Relaxed point defects in SrZn2As2 (Pnma)

Each is one defect in a periodic cell, named by the atoms that it adds and removes. Nearby atoms may have rearranged, and its site needn't be the most stable one. Unless it was free, the lattice is the bulk crystal's, which may come from another functional.

One As vacancy (As23Sr12Zn24, charge +3), relaxed in r2SCAN+rVV10:
59
Lattice="-9.8404 0 0 0 0 -10.6751 0 -12.3495 0" pbc="T T T"
As -6.51 -7.202 -10.39
As -6.507 -3.086 -10.383
Zn -8.956 -7.192 -10.18
Zn -8.952 -3.102 -10.169
Zn -9.159 -11.326 -10.046
Zn -5.416 -5.147 -9.502
Zn -5.268 -8.983 -9.409
Zn -5.273 -1.298 -9.413
As -9.552 -9.265 -8.867
As -9.598 -5.149 -8.885
As -9.559 -1.035 -8.863
Sr -2.535 -11.333 -8.675
Sr -2.383 -7.143 -8.731
Sr -2.38 -3.155 -8.737
Sr -7.406 -7.195 -7.275
Sr -7.411 -3.109 -7.268
Sr -7.429 -11.332 -7.173
As -4.729 -5.146 -7.155
As -4.73 -9.318 -7.117
As -4.727 -0.975 -7.124
Zn -0.535 -9.264 -6.515
Zn -0.51 -5.145 -6.518
Zn -0.532 -1.015 -6.512
Zn -4.037 -7.186 -5.89
Zn -4.033 -3.099 -5.892
Zn -4.019 -11.321 -5.806
As -1.583 -7.199 -5.712
As -1.575 -3.08 -5.713
As -1.577 -11.314 -5.629
As -8.288 -9.266 -4.987
As -8.3 -5.152 -4.983
As -8.281 -1.037 -4.98
Zn -5.834 -9.262 -4.794
Zn -5.837 -5.152 -4.842
Zn -5.825 -1.055 -4.8
Zn -9.351 -7.206 -4.156
Zn -9.351 -3.094 -4.153
Zn -9.321 -11.326 -4.15
As -5.143 -7.202 -3.583
As -5.134 -3.104 -3.579
As -5.185 -11.331 -3.477
Sr -2.451 -9.183 -3.443
Sr -2.466 -5.137 -3.418
Sr -2.441 -1.1 -3.44
Sr -7.428 -9.173 -1.989
Sr -7.41 -5.142 -1.979
Sr -7.412 -1.126 -1.994
As -0.273 -7.212 -1.795
As -0.264 -3.082 -1.788
As -0.052 -11.321 -1.716
Zn -4.109 -11.324 -1.33
Zn -4.402 -7.165 -1.248
Zn -4.396 -3.117 -1.245
Zn -0.904 -9.275 -0.515
Zn -0.908 -5.147 -0.524
Zn -0.903 -1.025 -0.514
As -3.407 -9.253 -0.331
As -3.36 -5.146 -0.35
As -3.404 -1.036 -0.326

One As vacancy (As23Sr12Zn24, charge -3), relaxed in r2SCAN+rVV10:
59
Lattice="-9.8404 0 0 0 0 -10.6751 0 -12.3495 0" pbc="T T T"
As -6.514 -7.161 -10.372
As -6.5 -3.099 -10.358
As -6.558 -11.306 -10.321
Zn -8.976 -7.2 -10.137
Zn -8.955 -3.095 -10.105
Zn -8.984 -11.324 -10.049
Zn -5.373 -9.242 -9.626
Zn -5.376 -1.017 -9.597
Zn -5.465 -5.137 -9.469
As -9.761 -9.251 -8.889
As -9.632 -5.154 -8.871
Sr -2.518 -7.272 -8.758
Sr -2.509 -3.05 -8.762
As -9.719 -1.049 -8.841
Sr -2.595 -11.342 -8.75
As -4.664 -9.254 -7.286
Sr -7.259 -7.256 -7.251
As -4.659 -1.023 -7.272
Sr -7.183 -11.326 -7.208
Sr -7.242 -3.029 -7.231
As -4.628 -5.123 -7.145
Zn -0.497 -5.143 -6.513
Zn -0.456 -9.295 -6.449
Zn -0.421 -0.964 -6.408
Zn -4.083 -7.287 -5.872
Zn -4.041 -2.957 -5.862
Zn -4.227 -11.323 -5.783
As -1.674 -11.316 -5.689
As -1.563 -7.201 -5.702
As -1.515 -3.071 -5.688
As -8.094 -9.331 -4.964
As -8.192 -5.144 -5.025
As -8.013 -0.944 -4.91
Zn -5.678 -5.159 -4.767
Zn -9.337 -11.325 -4.222
Zn -9.228 -7.258 -4.201
Zn -9.201 -3.024 -4.179
Zn -5.646 -9.996 -4.083
Zn -5.538 -0.266 -4.021
As -5.171 -7.33 -3.591
As -5.125 -3.012 -3.591
Sr -2.457 -9.236 -3.495
Sr -2.498 -5.148 -3.424
Sr -2.423 -1.064 -3.44
Sr -7.272 -5.113 -2.007
Zn -4.978 -11.313 -1.867
As -0.221 -11.322 -1.814
Sr -7.574 -9.204 -1.796
As -0.261 -7.19 -1.842
As -0.238 -3.087 -1.815
Sr -7.556 -1.058 -1.776
Zn -4.326 -7.266 -1.274
Zn -4.31 -3.093 -1.26
As -3.459 -9.465 -0.591
Zn -1.022 -9.289 -0.58
Zn -0.899 -5.146 -0.524
Zn -0.996 -1.013 -0.523
As -3.428 -0.923 -0.527
As -3.356 -5.19 -0.326

One As vacancy (As23Sr12Zn24, charge +1), relaxed in r2SCAN+rVV10:
59
Lattice="-9.8404 0 0 0 0 -10.6751 0 -12.3495 0" pbc="T T T"
As -6.534 -11.318 -10.424
As -6.496 -3.095 -10.354
As -6.5 -7.196 -10.344
Zn -8.998 -11.325 -10.153
Zn -8.953 -7.206 -10.151
Zn -8.947 -3.095 -10.146
Zn -5.472 -9.266 -9.516
Zn -5.461 -5.141 -9.485
Zn -5.467 -1.024 -9.537
As -9.642 -9.273 -8.865
As -9.623 -5.153 -8.885
As -9.638 -1.036 -8.855
Sr -2.506 -11.33 -8.657
Sr -2.442 -7.2 -8.742
Sr -2.441 -3.098 -8.738
Sr -7.349 -11.324 -7.285
Sr -7.375 -7.212 -7.283
Sr -7.363 -3.077 -7.276
As -4.664 -9.285 -7.169
As -4.684 -1.003 -7.179
As -4.681 -5.15 -7.134
Zn -0.551 -9.299 -6.502
Zn -0.496 -5.143 -6.522
Zn -0.546 -0.979 -6.488
Zn -4.017 -7.224 -5.873
Zn -4.023 -3.06 -5.88
As -1.536 -7.204 -5.685
As -1.54 -3.084 -5.687
Zn -4.184 -11.323 -5.635
As -1.66 -11.313 -5.607
As -8.203 -9.303 -4.989
As -8.245 -5.148 -4.996
As -8.204 -0.992 -4.979
Zn -5.739 -9.389 -4.853
Zn -5.802 -5.147 -4.83
Zn -5.735 -0.888 -4.826
Zn -9.341 -11.323 -4.164
Zn -9.274 -7.22 -4.166
Zn -9.274 -3.077 -4.166
As -5.121 -7.278 -3.561
As -5.127 -3.014 -3.567
Sr -2.386 -9.213 -3.388
Sr -2.446 -5.146 -3.412
Sr -2.371 -1.083 -3.393
Sr -7.472 -9.191 -1.927
Sr -7.386 -5.152 -1.945
Sr -7.465 -1.096 -1.925
As -0.25 -11.309 -1.806
As -0.233 -7.194 -1.811
As -0.223 -3.082 -1.808
Zn -4.397 -7.203 -1.209
Zn -4.388 -3.094 -1.218
Zn -4.404 -11.325 -1.057
Zn -0.904 -9.267 -0.508
Zn -0.902 -5.143 -0.524
Zn -0.891 -1.018 -0.506
As -3.364 -9.269 -0.375
As -3.36 -5.148 -0.351
As -3.352 -1.026 -0.385

One As vacancy (As23Sr12Zn24, charge -1), relaxed in r2SCAN+rVV10:
59
Lattice="-9.8404 0 0 0 0 -10.6751 0 -12.3495 0" pbc="T T T"
As -6.531 -7.151 -10.395
As -6.546 -11.325 -10.322
As -6.471 -3.101 -10.31
Zn -8.982 -7.224 -10.152
Zn -8.986 -11.372 -10.111
Zn -8.938 -3.102 -10.08
Zn -5.453 -9.228 -9.635
Zn -5.438 -5.151 -9.455
Zn -5.377 -1.026 -9.529
As -9.712 -9.295 -8.9
As -9.623 -5.172 -8.864
Sr -2.557 -11.403 -8.763
Sr -2.451 -7.288 -8.765
As -9.698 -1.06 -8.817
Sr -2.488 -3.101 -8.726
Sr -7.267 -11.343 -7.273
As -4.659 -9.177 -7.325
Sr -7.343 -7.186 -7.301
Sr -7.263 -3.018 -7.198
As -4.695 -1.008 -7.192
As -4.633 -5.102 -7.113
Zn -0.544 -9.335 -6.509
Zn -0.495 -5.155 -6.506
Zn -0.436 -0.979 -6.382
Zn -4.231 -11.273 -5.919
Zn -4.016 -7.214 -5.9
Zn -4.038 -2.954 -5.808
As -1.715 -11.344 -5.655
As -1.536 -7.23 -5.692
As -1.504 -3.092 -5.66
Zn -5.719 -9.433 -4.951
As -8.217 -9.288 -5.001
As -8.222 -5.121 -4.99
As -7.966 -0.899 -4.896
Zn -5.749 -5.165 -4.796
Zn -9.357 -11.37 -4.214
Zn -9.27 -7.202 -4.16
Zn -9.191 -2.974 -4.161
Zn -5.684 -11.816 -3.899
As -5.132 -7.364 -3.593
Sr -2.44 -9.276 -3.454
As -5.124 -3.086 -3.543
Sr -2.455 -5.184 -3.407
Sr -2.435 -1.131 -3.401
Sr -7.352 -5.119 -1.96
Sr -7.467 -9.26 -1.903
As -0.219 -11.346 -1.823
As -0.261 -7.251 -1.814
As -0.209 -3.111 -1.791
Sr -7.472 -1.123 -1.808
Zn -4.746 -11.574 -1.535
Zn -4.367 -7.341 -1.227
Zn -4.338 -3.217 -1.234
Zn -1.009 -9.347 -0.55
As -3.47 -9.522 -0.535
Zn -0.893 -5.182 -0.508
Zn -0.932 -1.04 -0.527
As -3.377 -1.09 -0.443
As -3.347 -5.284 -0.324

One As vacancy (As23Sr12Zn24, charge -2, atomic moments summing to 0.4 μB), relaxed in r2SCAN+rVV10:
59
Lattice="-9.8404 0 0 0 0 -10.6751 0 -12.3495 0" pbc="T T T"
As -6.542 -7.178 -10.436
As -6.477 -3.084 -10.354
As -6.541 -11.347 -10.324
Zn -9.006 -7.247 -10.222
Zn -8.996 -11.39 -10.11
Zn -8.939 -3.096 -10.135
Zn -5.49 -9.253 -9.603
Zn -5.48 -5.155 -9.491
Zn -5.402 -1.031 -9.501
As -9.673 -9.295 -8.899
As -9.603 -5.183 -8.877
Sr -2.473 -7.312 -8.76
As -9.655 -1.08 -8.813
Sr -2.544 -11.425 -8.732
Sr -2.503 -3.107 -8.68
As -4.689 -9.203 -7.304
Sr -7.375 -7.224 -7.345
Sr -7.285 -11.376 -7.242
Sr -7.303 -3.039 -7.243
As -4.698 -5.106 -7.14
As -4.724 -0.999 -7.149
Zn -0.55 -9.296 -6.519
Zn -0.565 -5.158 -6.53
Zn -0.446 -1.025 -6.375
Zn -4.087 -7.199 -5.909
Zn -4.173 -11.306 -5.845
Zn -4.126 -2.954 -5.78
As -1.662 -11.331 -5.701
As -1.613 -7.226 -5.694
As -1.609 -3.111 -5.658
As -8.261 -9.288 -5.048
As -8.259 -5.138 -5.04
As -8.108 -1.011 -4.982
Zn -5.76 -9.4 -4.941
Zn -5.771 -5.173 -4.802
Zn -9.335 -11.386 -4.229
Zn -9.297 -7.214 -4.228
Zn -9.286 -3.03 -4.183
Zn -5.178 -11.392 -3.603
As -5.179 -7.328 -3.584
As -5.179 -3.077 -3.524
Sr -2.51 -9.322 -3.45
Sr -2.488 -5.183 -3.4
Sr -2.485 -1.092 -3.38
Sr -7.408 -9.311 -1.97
Sr -7.377 -5.126 -1.993
Sr -7.324 -1.079 -1.983
As -0.28 -7.244 -1.87
As -0.216 -11.352 -1.841
As -0.205 -3.118 -1.812
Zn -4.516 -11.539 -1.301
Zn -4.358 -7.323 -1.238
Zn -4.311 -3.221 -1.233
Zn -0.928 -9.33 -0.566
Zn -0.884 -5.185 -0.522
Zn -0.866 -1.044 -0.516
As -3.398 -9.442 -0.437
As -3.342 -5.286 -0.306
As -3.311 -1.158 -0.345

One Sr vacancy (As24Sr11Zn24, charge -2), relaxed in r2SCAN+rVV10:
59
Lattice="-9.8404 0 0 0 0 -10.6751 0 -12.3495 0" pbc="T T T"
As -6.516 -7.211 -10.369
As -6.513 -3.069 -10.366
As -6.487 -11.313 -10.346
Zn -8.975 -7.205 -10.167
Zn -8.974 -3.091 -10.165
Zn -8.867 -11.322 -9.901
Zn -5.517 -5.142 -9.486
Zn -5.51 -9.292 -9.437
Zn -5.508 -0.987 -9.438
As -9.693 -9.236 -8.892
As -9.612 -5.153 -8.853
As -9.691 -1.067 -8.888
Sr -2.458 -11.335 -8.745
Sr -2.468 -7.237 -8.724
Sr -2.462 -3.076 -8.721
Sr -7.397 -7.326 -7.293
Sr -7.398 -2.966 -7.298
As -4.643 -9.225 -7.159
As -4.699 -5.144 -7.157
As -4.64 -1.069 -7.162
Zn -0.474 -9.294 -6.51
Zn -0.525 -5.145 -6.498
Zn -0.476 -1 -6.508
Zn -4.08 -11.321 -5.927
Zn -4.005 -7.196 -5.868
Zn -4.003 -3.093 -5.869
As -1.605 -11.321 -5.688
As -1.55 -7.208 -5.659
As -1.55 -3.086 -5.653
As -8.268 -9.271 -4.998
As -8.216 -5.144 -5.03
As -8.266 -1.023 -5
Zn -5.828 -9.325 -4.907
Zn -5.826 -0.989 -4.906
Zn -5.765 -5.149 -4.819
Zn -9.326 -11.323 -4.177
Zn -9.245 -7.209 -4.149
Zn -9.244 -3.083 -4.144
As -5.121 -11.326 -3.569
As -5.125 -7.23 -3.548
As -5.122 -3.066 -3.547
Sr -2.455 -9.279 -3.408
Sr -2.446 -5.144 -3.383
Sr -2.455 -1.012 -3.406
Sr -7.389 -9.284 -1.96
Sr -7.372 -5.129 -1.967
Sr -7.389 -0.985 -1.962
As -0.178 -11.311 -1.775
As -0.246 -7.177 -1.814
As -0.245 -3.099 -1.81
Zn -4.435 -11.325 -1.202
Zn -4.377 -7.212 -1.19
Zn -4.375 -3.089 -1.19
Zn -0.908 -9.268 -0.525
Zn -0.897 -5.143 -0.486
Zn -0.904 -1.017 -0.526
As -3.367 -9.276 -0.347
As -3.36 -5.152 -0.303
As -3.363 -1.027 -0.348

One Zn vacancy (As24Sr12Zn23, charge -2), relaxed in r2SCAN+rVV10:
59
Lattice="-9.8404 0 0 0 0 -10.6751 0 -12.3495 0" pbc="T T T"
As -6.582 -11.31 -10.401
As -6.49 -7.201 -10.364
As -6.488 -3.072 -10.365
Zn -8.962 -7.23 -10.135
Zn -8.957 -3.065 -10.133
Zn -5.456 -9.317 -9.552
Zn -5.454 -0.96 -9.557
Zn -5.481 -5.137 -9.494
As -9.565 -9.274 -8.86
As -9.581 -5.152 -8.859
As -9.564 -1.031 -8.855
Sr -2.311 -11.329 -8.776
Sr -2.421 -7.24 -8.711
Sr -2.419 -3.072 -8.71
Sr -7.558 -11.315 -7.48
Sr -7.403 -7.227 -7.305
Sr -7.401 -3.056 -7.304
As -4.746 -9.261 -7.163
As -4.749 -1.025 -7.166
As -4.713 -5.143 -7.148
Zn -0.563 -9.205 -6.565
Zn -0.565 -1.084 -6.558
Zn -0.559 -5.146 -6.515
Zn -4.048 -11.318 -5.903
Zn -4.069 -7.21 -5.862
Zn -4.07 -3.071 -5.864
As -1.593 -11.319 -5.742
As -1.612 -7.186 -5.622
As -1.614 -3.107 -5.621
As -8.273 -9.27 -5.019
As -8.262 -5.144 -5.021
As -8.274 -1.018 -5.016
Zn -5.816 -9.306 -4.804
Zn -5.804 -5.148 -4.815
Zn -5.817 -0.998 -4.805
Zn -9.386 -11.319 -4.187
Zn -9.29 -7.208 -4.151
Zn -9.29 -3.086 -4.149
As -5.078 -11.323 -3.505
As -5.149 -7.212 -3.523
As -5.148 -3.081 -3.522
Sr -2.412 -9.307 -3.357
Sr -2.412 -0.984 -3.356
Sr -2.465 -5.147 -3.35
Sr -7.444 -9.302 -1.915
Sr -7.393 -5.13 -1.939
Sr -7.442 -0.964 -1.915
As -0.2 -11.309 -1.846
As -0.232 -7.206 -1.801
As -0.23 -3.069 -1.797
Zn -4.354 -7.217 -1.173
Zn -4.351 -3.083 -1.173
Zn -4.441 -11.324 -1.043
Zn -0.782 -9.349 -0.456
Zn -0.858 -5.143 -0.504
Zn -0.771 -0.929 -0.455
As -3.274 -9.254 -0.321
As -3.324 -5.152 -0.292
As -3.268 -1.048 -0.322

One interstitial As atom (As25Sr12Zn24, charge +1), loosely relaxed in r2SCAN+rVV10:
61
Lattice="-9.8404 0 0 0 0 -10.6751 0 -12.3495 0" pbc="T T T"
As -6.494 -11.258 -10.357
As -6.398 -7.195 -10.401
As -6.497 -3.133 -10.362
Zn -8.821 -7.205 -10.256
Zn -8.945 -11.251 -10.229
Zn -8.947 -3.16 -10.23
Zn -5.407 -9.246 -9.492
Zn -5.413 -5.147 -9.491
Zn -5.835 -1.024 -9.44
As -9.485 -9.18 -8.889
As -9.489 -5.241 -8.888
As -9.469 -1.034 -8.933
Sr -2.185 -10.851 -8.805
Sr -2.192 -3.557 -8.804
Sr -2.438 -7.235 -8.734
As -3.368 -1.048 -8.389
Sr -7.575 -11.249 -7.294
Sr -7.308 -7.205 -7.299
Sr -7.577 -3.154 -7.292
As -4.693 -5.137 -7.154
As -4.701 -9.267 -7.149
As -5.33 -1.028 -6.945
Zn -0.827 -1.029 -6.808
Zn -0.48 -9.237 -6.506
Zn -0.479 -5.168 -6.506
Zn -4.095 -11.352 -5.922
Zn -4.018 -7.202 -5.877
Zn -4.09 -3.048 -5.926
As -1.588 -11.337 -5.738
As -1.561 -7.2 -5.692
As -1.583 -3.07 -5.734
As -8.268 -9.284 -4.977
As -8.259 -5.126 -4.984
As -8.19 -1.027 -4.963
Zn -5.803 -9.321 -4.83
Zn -5.791 -5.099 -4.836
Zn -5.838 -1.031 -4.383
Zn -9.307 -11.372 -4.17
Zn -9.269 -7.202 -4.2
Zn -9.299 -3.039 -4.171
As -5.157 -7.21 -3.608
As -5.011 -11.29 -3.459
As -5.008 -3.122 -3.464
Sr -2.44 -9.265 -3.429
Sr -2.434 -5.137 -3.425
Sr -2.402 -1.025 -3.426
Sr -7.331 -9.25 -1.977
Sr -7.327 -5.135 -1.982
As -0.147 -7.199 -1.858
As -0.287 -11.328 -1.819
As -0.286 -3.066 -1.821
Sr -7.517 -1.012 -1.82
Zn -4.374 -7.21 -1.296
Zn -4.35 -11.278 -1.093
Zn -4.35 -3.152 -1.09
Zn -0.828 -9.196 -0.586
Zn -0.823 -5.207 -0.586
As -3.295 -9.182 -0.377
As -3.289 -5.246 -0.371
Zn -0.906 -1.027 -0.448
As -3.368 -1.039 -0.22

One interstitial As atom (As25Sr12Zn24, charge +3), loosely relaxed in r2SCAN+rVV10:
61
Lattice="-9.8404 0 0 0 0 -10.6751 0 -12.3495 0" pbc="T T T"
As -6.553 -3.065 -10.601
As -6.565 -11.2 -10.411
As -6.59 -7.336 -10.419
Zn -9.006 -11.28 -10.205
Zn -9.024 -7.249 -10.198
Zn -8.959 -3.091 -10.019
As -4.397 -3.224 -9.641
Zn -5.66 -0.815 -9.475
Zn -5.435 -9.263 -9.432
Zn -5.787 -5.406 -9.412
As -9.647 -9.273 -8.868
As -9.497 -5.203 -8.812
As -9.49 -0.971 -8.816
Sr -2.441 -11.318 -8.706
Sr -2.425 -7.228 -8.708
Sr -1.84 -3.063 -8.454
Sr -7.427 -11.271 -7.281
Sr -7.468 -7.287 -7.256
As -4.645 -5.161 -7.253
Sr -7.38 -3.078 -7.186
As -4.667 -1.03 -7.227
As -4.737 -9.255 -7.105
Zn -0.565 -9.262 -6.519
Zn -0.451 -5.16 -6.44
Zn -0.449 -0.971 -6.438
Zn -4.051 -11.306 -5.854
Zn -4.024 -7.238 -5.855
Zn -3.956 -3.08 -5.93
As -1.603 -11.304 -5.677
As -1.583 -7.198 -5.688
As -1.491 -3.071 -5.538
As -8.318 -9.274 -4.985
As -8.23 -5.168 -4.983
As -8.233 -1.013 -4.981
Zn -5.768 -5.219 -4.925
Zn -5.765 -0.963 -4.888
Zn -5.854 -9.27 -4.803
Zn -9.362 -11.325 -4.151
Zn -9.354 -7.207 -4.149
Zn -9.19 -3.089 -4.082
As -5.185 -3.101 -3.71
As -5.126 -7.211 -3.555
As -5.122 -11.317 -3.529
Sr -2.484 -9.253 -3.381
Sr -2.416 -5.193 -3.444
Sr -2.4 -0.957 -3.42
Sr -7.501 -9.251 -2.013
Sr -7.38 -5.24 -2.034
Sr -7.374 -0.891 -2.032
As -0.33 -11.322 -1.797
As -0.342 -7.174 -1.799
As -0.062 -3.063 -1.692
Zn -4.167 -3.068 -1.59
Zn -4.444 -11.293 -1.172
Zn -4.481 -7.228 -1.172
Zn -0.95 -9.257 -0.508
Zn -0.823 -5.102 -0.474
Zn -0.854 -1.036 -0.462
As -3.323 -5.118 -0.358
As -3.385 -9.266 -0.305
As -3.353 -1.092 -0.317

One interstitial As atom (As25Sr12Zn24, charge -1), loosely relaxed in r2SCAN+rVV10:
61
Lattice="-9.8404 0 0 0 0 -10.6751 0 -12.3495 0" pbc="T T T"
As -6.55 -7.106 -10.425
As -6.451 -3 -10.391
As -6.51 -11.237 -10.29
Zn -9.009 -7.174 -10.227
Zn -8.883 -3.069 -10.155
Zn -8.942 -11.3 -10.13
Zn -5.466 -5.077 -9.551
Zn -5.534 -9.139 -9.511
Zn -5.418 -0.969 -9.484
As -9.593 -9.236 -8.882
As -9.617 -5.133 -8.88
As -9.471 -1.019 -8.798
Sr -2.383 -11.333 -8.686
Sr -2.478 -7.179 -8.698
Sr -2.462 -3.175 -8.66
Sr -7.438 -7.145 -7.41
Sr -7.389 -3.083 -7.312
Sr -7.335 -11.304 -7.213
As -4.688 -9.16 -7.24
As -4.775 -5.105 -7.176
As -4.705 -1.04 -7.146
Zn -0.632 -9.251 -6.564
Zn -0.647 -1.038 -6.557
Zn -0.555 -5.213 -6.521
Zn -4.151 -11.271 -5.91
Zn -4.091 -7.125 -5.874
Zn -4.047 -3.083 -5.804
As -1.656 -11.294 -5.667
As -1.678 -7.227 -5.652
As -1.607 -3.161 -5.685
As -8.389 -9.121 -5.126
Zn -5.918 -8.92 -5.063
As -8.269 -5.194 -5.057
As -8.448 -1.109 -5.021
Zn -5.948 -1.145 -4.968
Zn -5.822 -5.16 -4.813
Zn -9.162 -11.245 -4.154
Zn -9.419 -7.15 -4.164
Zn -9.301 -3.217 -4.164
As -6.05 -11.096 -4.074
As -5.217 -3.131 -3.561
As -5.158 -7.179 -3.502
Sr -2.54 -5.177 -3.393
Sr -1.781 -1.113 -3.392
Sr -2.676 -9.447 -3.311
As -4.297 -12.19 -2.897
Sr -7.409 -9.172 -2.002
Sr -7.355 -5.074 -1.987
Sr -7.222 -0.896 -1.994
As -0.156 -11.293 -1.793
As -0.299 -7.197 -1.835
As -0.138 -3.137 -1.77
Zn -4.288 -3.011 -1.251
Zn -4.376 -7.21 -1.154
Zn -4.274 -11.335 -0.748
Zn -0.873 -9.255 -0.526
Zn -0.904 -5.153 -0.521
Zn -0.737 -1.045 -0.405
As -3.356 -5.139 -0.344
As -3.3 -9.196 -0.208
As -3.145 -1.157 -0.121

One interstitial As atom (As25Sr12Zn24, charge -3), loosely relaxed in r2SCAN+rVV10:
61
Lattice="-9.8404 0 0 0 0 -10.6751 0 -12.3495 0" pbc="T T T"
Zn -9.184 -3.084 -10.385
As -6.474 -11.369 -10.319
As -6.475 -7.155 -10.334
Zn -8.925 -11.311 -10.152
Zn -8.925 -7.216 -10.147
Zn -5.702 -4.881 -9.619
Zn -5.73 -1.298 -9.575
Zn -5.469 -9.257 -9.501
As -9.748 -0.969 -8.957
As -9.749 -5.206 -8.947
As -9.505 -9.264 -8.849
Sr -2.517 -7.219 -8.65
Sr -2.555 -3.067 -8.739
Sr -2.496 -11.307 -8.648
As -5.508 -3.121 -8.005
Sr -7.074 -11.434 -7.274
Sr -7.088 -7.086 -7.297
Sr -8.293 -3.082 -7.328
As -4.62 -9.262 -7.171
As -4.29 -0.644 -6.863
As -4.271 -5.518 -6.818
Zn -0.288 -9.252 -6.514
Zn -0.676 -5.248 -6.543
Zn -0.62 -0.897 -6.533
Zn -4.048 -3.079 -5.943
As -1.494 -3.066 -5.738
As -1.393 -11.178 -5.561
Zn -3.815 -11.041 -5.642
Zn -3.831 -7.493 -5.626
As -1.415 -7.333 -5.564
As -8.227 -5.188 -5.071
As -8.201 -0.999 -5.064
As -8.03 -9.254 -5.018
Zn -5.728 -5.185 -4.887
Zn -5.701 -1.027 -4.902
Zn -5.633 -9.266 -4.786
Zn -9.171 -11.256 -4.157
Zn -9.201 -7.269 -4.159
Zn -9.235 -3.089 -4.156
As -5.116 -3.095 -3.624
Sr -2.595 -5.116 -3.548
Sr -2.585 -1.043 -3.534
As -5.073 -11.285 -3.437
As -5.084 -7.247 -3.42
Sr -2.352 -9.261 -3.219
Sr -7.391 -5.304 -2.129
Sr -7.374 -0.851 -2.132
As -0.528 -3.083 -1.989
Sr -7.278 -9.256 -1.938
As -0.205 -11.292 -1.81
As -0.207 -7.221 -1.803
Zn -4.437 -3.086 -1.263
Zn -4.354 -11.279 -1.107
Zn -4.321 -7.216 -1.115
Zn -0.988 -5.149 -0.61
Zn -1.005 -1.02 -0.622
Zn -0.814 -9.26 -0.422
As -6.867 -3.082 -0.354
As -3.41 -5.121 -0.319
As -3.426 -1.036 -0.334
As -3.275 -9.258 -0.225

One interstitial Sr atom (As24Sr13Zn24, charge +2), loosely relaxed in r2SCAN+rVV10:
61
Lattice="-9.8404 0 0 0 0 -10.6751 0 -12.3495 0" pbc="T T T"
As -6.412 -3.063 -10.621
As -6.46 -11.23 -10.404
As -6.45 -7.253 -10.392
Zn -8.758 -3.062 -10.425
Zn -8.918 -11.182 -10.228
Zn -8.906 -7.343 -10.233
Zn -5.427 -9.251 -9.43
Zn -6.545 -5.164 -9.252
Zn -6.428 -0.965 -9.263
Sr -1.407 -3.069 -8.956
As -9.217 -5.189 -8.898
Sr -4.264 -3.127 -8.877
As -9.209 -0.976 -8.888
As -9.645 -9.261 -8.834
Sr -2.558 -11.311 -8.713
Sr -2.578 -7.236 -8.711
Sr -7.46 -11.187 -7.201
Sr -7.465 -7.344 -7.197
As -4.753 -9.278 -7.081
As -4.967 -5.26 -7.117
As -4.94 -0.949 -7.132
Sr -7.55 -3.076 -7.03
Zn -0.473 -5.176 -6.57
Zn -0.471 -0.969 -6.565
Zn -0.616 -9.254 -6.503
As -1.621 -3.078 -5.881
Zn -4.088 -11.307 -5.802
Zn -4.092 -7.244 -5.797
Zn -4.11 -3.101 -5.809
As -1.622 -11.338 -5.712
As -1.623 -7.166 -5.719
As -8.306 -9.268 -4.957
As -8.321 -5.183 -4.951
As -8.315 -0.994 -4.952
Zn -5.832 -5.193 -4.766
Zn -5.827 -1.002 -4.782
Zn -5.826 -9.266 -4.741
Zn -9.373 -11.301 -4.157
Zn -9.375 -7.233 -4.16
Zn -9.315 -3.088 -4.168
As -5.112 -11.335 -3.475
As -5.112 -7.197 -3.464
As -5.133 -3.091 -3.525
Sr -2.474 -9.26 -3.355
Sr -2.412 -5.154 -3.413
Sr -2.424 -1.015 -3.41
Sr -7.377 -9.244 -1.965
Sr -7.385 -5.23 -2.009
Sr -7.378 -0.908 -2.011
As -0.235 -3.077 -1.85
As -0.215 -11.238 -1.823
As -0.211 -7.268 -1.823
Zn -4.13 -3.092 -1.297
Zn -4.316 -11.4 -1.107
Zn -4.317 -7.136 -1.104
Zn -0.765 -5.223 -0.623
Zn -0.773 -0.934 -0.624
Zn -0.942 -9.253 -0.462
As -3.361 -9.27 -0.313
As -3.164 -5.12 -0.25
As -3.171 -1.07 -0.236

One interstitial Sr atom (As24Sr13Zn24, charge +1, atomic moments summing to 0.5 μB), loosely relaxed in r2SCAN+rVV10:
61
Lattice="-9.8404 0 0 0 0 -10.6751 0 -12.3495 0" pbc="T T T"
As -6.455 -11.202 -10.401
As -6.471 -7.239 -10.396
Zn -8.773 -3.069 -10.421
Zn -8.917 -11.183 -10.227
Zn -8.922 -7.349 -10.218
Zn -5.438 -9.22 -9.42
Zn -6.593 -5.128 -9.267
Zn -6.434 -0.951 -9.278
Sr -1.43 -3.058 -8.962
As -9.309 -5.226 -8.901
Sr -4.314 -3.184 -8.893
As -9.207 -0.961 -8.899
As -9.643 -9.274 -8.825
Sr -2.549 -11.319 -8.709
Sr -2.557 -7.209 -8.682
Sr -7.444 -11.175 -7.211
Sr -7.458 -7.289 -7.216
As -4.726 -9.255 -7.072
Sr -7.555 -3.104 -7.076
As -4.926 -0.967 -7.148
As -4.913 -5.304 -7.049
Zn -0.494 -5.195 -6.574
Zn -0.471 -0.973 -6.578
Zn -0.6 -9.267 -6.492
As -1.616 -3.086 -5.893
Zn -4.093 -11.31 -5.817
Zn -4.093 -3.171 -5.801
As -1.623 -11.348 -5.707
Zn -4.042 -7.227 -5.732
As -1.586 -7.199 -5.682
As -8.279 -9.258 -4.959
As -8.306 -5.172 -4.956
As -8.312 -0.992 -4.975
Zn -5.822 -1.015 -4.808
Zn -5.81 -9.269 -4.742
Zn -5.81 -5.205 -4.743
Zn -9.359 -11.291 -4.164
Zn -9.351 -7.223 -4.155
Zn -9.343 -3.084 -4.205
As -5.099 -11.343 -3.475
As -5.13 -3.079 -3.527
As -5.114 -7.217 -3.429
Sr -2.425 -5.156 -3.419
Sr -2.426 -1.028 -3.413
Sr -2.47 -9.269 -3.34
Sr -7.371 -9.23 -1.965
Sr -7.388 -5.201 -2.004
Sr -7.392 -0.876 -2.041
As -0.243 -3.085 -1.869
As -0.219 -11.239 -1.826
As -0.211 -7.262 -1.82
Zn -4.141 -3.089 -1.303
Zn -4.311 -11.405 -1.096
Zn -4.322 -7.142 -1.078
Zn -0.782 -5.221 -0.607
Zn -0.767 -0.946 -0.623
Zn -0.929 -9.251 -0.455
As -3.35 -9.272 -0.293
As -3.187 -5.119 -0.266
As -3.172 -1.08 -0.232
As -6.433 -2.987 -0.007
